Relaxed point defects in Si37C35 (P3m1)

Each is one defect in a periodic cell, named by the atoms that it adds and removes. Nearby atoms may have rearranged, and its site needn't be the most stable one. Unless it was free, the lattice is the bulk crystal's, which may come from another functional.

One Si vacancy (C35Si36), relaxed in r2SCAN:
71
Lattice="4.6449 8.0451 0 4.6449 -8.0451 0 0 16.0903 -10.1751" pbc="T T T"
Si 6.175 10.715 -10.165
Si 7.742 13.43 -10.165
Si 0.158 15.999 -10.154
C 6.104 10.686 -8.255
C 3.019 10.761 -8.27
C 1.524 13.405 -8.314
C 4.618 13.424 -8.276
C 7.732 13.506 -8.255
C 3.088 16.113 -8.314
C 6.125 16.141 -8.27
C 4.572 18.814 -8.278
Si 6.134 7.185 -7.849
Si 4.604 4.514 -7.649
Si 7.683 9.846 -7.649
Si 1.47 9.878 -7.639
Si 3.068 12.54 -7.643
Si 6.156 12.536 -7.628
Si 4.609 15.208 -7.643
Si 3.038 7.329 -7.549
Si 4.462 9.795 -7.549
C 6.112 7.198 -5.832
C 4.601 4.494 -5.739
C 3.033 7.177 -5.671
C 1.503 9.859 -5.724
C 4.591 9.875 -5.671
C 7.698 9.859 -5.739
C 3.058 12.541 -5.736
C 6.157 12.536 -5.722
C 4.603 15.216 -5.736
Si 4.603 2.706 -5.101
Si 3.056 5.385 -5.085
Si 6.147 5.397 -5.145
Si 1.496 8.073 -5.073
Si 4.599 8.072 -5.092
Si 7.689 8.069 -5.145
Si 3.046 10.758 -5.073
Si 6.154 10.751 -5.085
Si 4.609 13.429 -5.097
C 4.631 -2.673 -3.186
C 3.084 0.012 -3.228
C 6.179 0.017 -3.166
C 1.526 2.693 -3.172
C 4.621 2.695 -3.19
C 7.72 2.685 -3.166
C 3.076 5.377 -3.172
C 6.176 5.368 -3.228
C 4.643 8.046 -3.185
Si 4.633 -0.885 -2.564
Si 3.076 1.797 -2.564
Si 4.627 4.483 -2.564
Si 7.727 4.476 -2.564
Si 6.205 7.145 -2.6
Si 6.168 1.803 -2.542
Si 1.534 4.478 -2.537
Si 3.1 7.168 -2.534
Si 4.632 9.822 -2.534
C 3.11 -3.6 -0.654
C 1.635 -0.944 -0.73
C 4.673 -0.893 -0.654
C 3.087 1.79 -0.653
C 4.638 4.477 -0.653
C 4.651 -6.301 -0.595
C 6.193 -3.576 -0.62
C 7.782 -0.878 -0.595
C 6.18 1.795 -0.634
Si 4.642 -2.68 -0.013
Si 3.129 0.001 -0.048
Si 6.207 0.013 0
Si 4.625 2.693 -0.014
Si 7.737 2.663 0
Si 6.209 5.335 -0.048
